Relaxed structures: In0.6875Ga0.3125As/GaAs0.25Sb0.75 on InAs(001)

Each layer is strained to the substrate's lattice, and an alloy is one quasirandom cell.

A superlattice of the two layers (As30Ga30In18Sb18), relaxed in r2SCAN:
96
Lattice="8.6069 0 0 0 8.6069 0 0 0 35.1653" pbc="T T T"
In 0.035 4.223 0.58
Ga 4.3 0.006 0.733
In 0.004 0.07 0.695
In 4.269 4.312 0.67
As 2.254 0.011 2.14
As 6.354 0.023 2.12
As 6.478 4.279 2.089
As 2.128 4.29 2.166
In 6.439 6.435 3.588
In 2.195 2.156 3.688
In 6.413 2.172 3.666
In 2.173 6.45 3.656
As 8.602 2.147 5.135
As 8.583 6.461 5.093
As 4.334 6.345 5.172
As 4.309 2.261 5.256
Ga 4.325 4.335 6.632
In 8.582 4.324 6.627
In 4.329 8.577 6.604
In 8.578 8.588 6.617
As 2.259 4.402 8.01
As 6.344 4.304 8.094
As 2.154 8.507 8.067
As 6.449 0 8.151
In 2.188 2.16 9.434
Ga 6.413 2.151 9.441
Ga 2.191 6.449 9.418
Ga 6.42 6.454 9.425
As 8.605 6.423 10.669
As 8.501 2.179 10.763
As 4.31 6.536 10.793
As 4.405 2.066 10.884
Ga 4.331 8.581 12.223
In 8.586 8.576 12.194
In 4.344 4.326 12.272
In 8.566 4.332 12.267
As 2.251 8.596 13.587
As 6.361 8.572 13.649
As 2.153 4.309 13.713
As 6.454 4.327 13.831
In 2.173 2.116 15.149
In 6.434 2.087 15.216
In 2.188 6.486 15.181
In 6.423 6.514 15.289
As 0.029 2.104 16.688
As 4.273 2.122 16.738
As 0.039 6.499 16.707
As 4.266 6.485 16.808
Ga 0.016 4.3 17.938
Ga 4.287 4.275 18.031
Ga 4.198 0.032 18.123
Ga 0.098 8.606 18.062
As 2.122 0.017 19.521
Sb 6.477 0.011 19.505
Sb 2.118 4.291 19.509
Sb 6.488 4.285 19.484
Ga 2.135 6.553 20.911
Ga 2.058 2.062 20.966
Ga 6.568 2.147 21.032
Ga 6.465 6.452 20.978
As 0.02 2.132 22.428
Sb 4.3 2.135 22.412
Sb 0.011 6.468 22.477
Sb 4.287 6.471 22.458
Ga 0.001 0.121 23.891
Ga 0.013 4.178 23.866
Ga 4.291 4.274 23.934
Ga 4.306 0.029 23.967
Sb 2.135 0.051 25.444
Sb 6.474 0.054 25.445
Sb 2.137 4.248 25.429
Sb 6.469 4.256 25.435
Ga 2.132 6.445 26.859
Ga 6.477 6.468 26.885
Ga 2.15 2.158 27.038
Ga 6.455 2.144 27.056
As 0.017 2.15 28.386
As 4.284 2.143 28.376
Sb 0.017 6.456 28.396
Sb 4.288 6.463 28.377
Ga 0.09 0.108 29.81
Ga 4.207 0.122 29.827
Ga 0.004 4.195 29.793
Ga 4.298 4.182 29.779
As 2.135 0.074 31.235
Sb 6.465 0.061 31.241
Sb 6.45 4.245 31.306
Sb 2.156 4.268 31.302
Ga 2.169 6.601 32.622
Ga 6.433 6.487 32.703
Ga 2.077 2.044 32.772
Ga 6.541 2.116 32.87
Sb 0.02 6.494 34.137
As 0.03 2.105 34.189
Sb 4.28 6.576 34.221
Sb 4.282 2.041 34.263
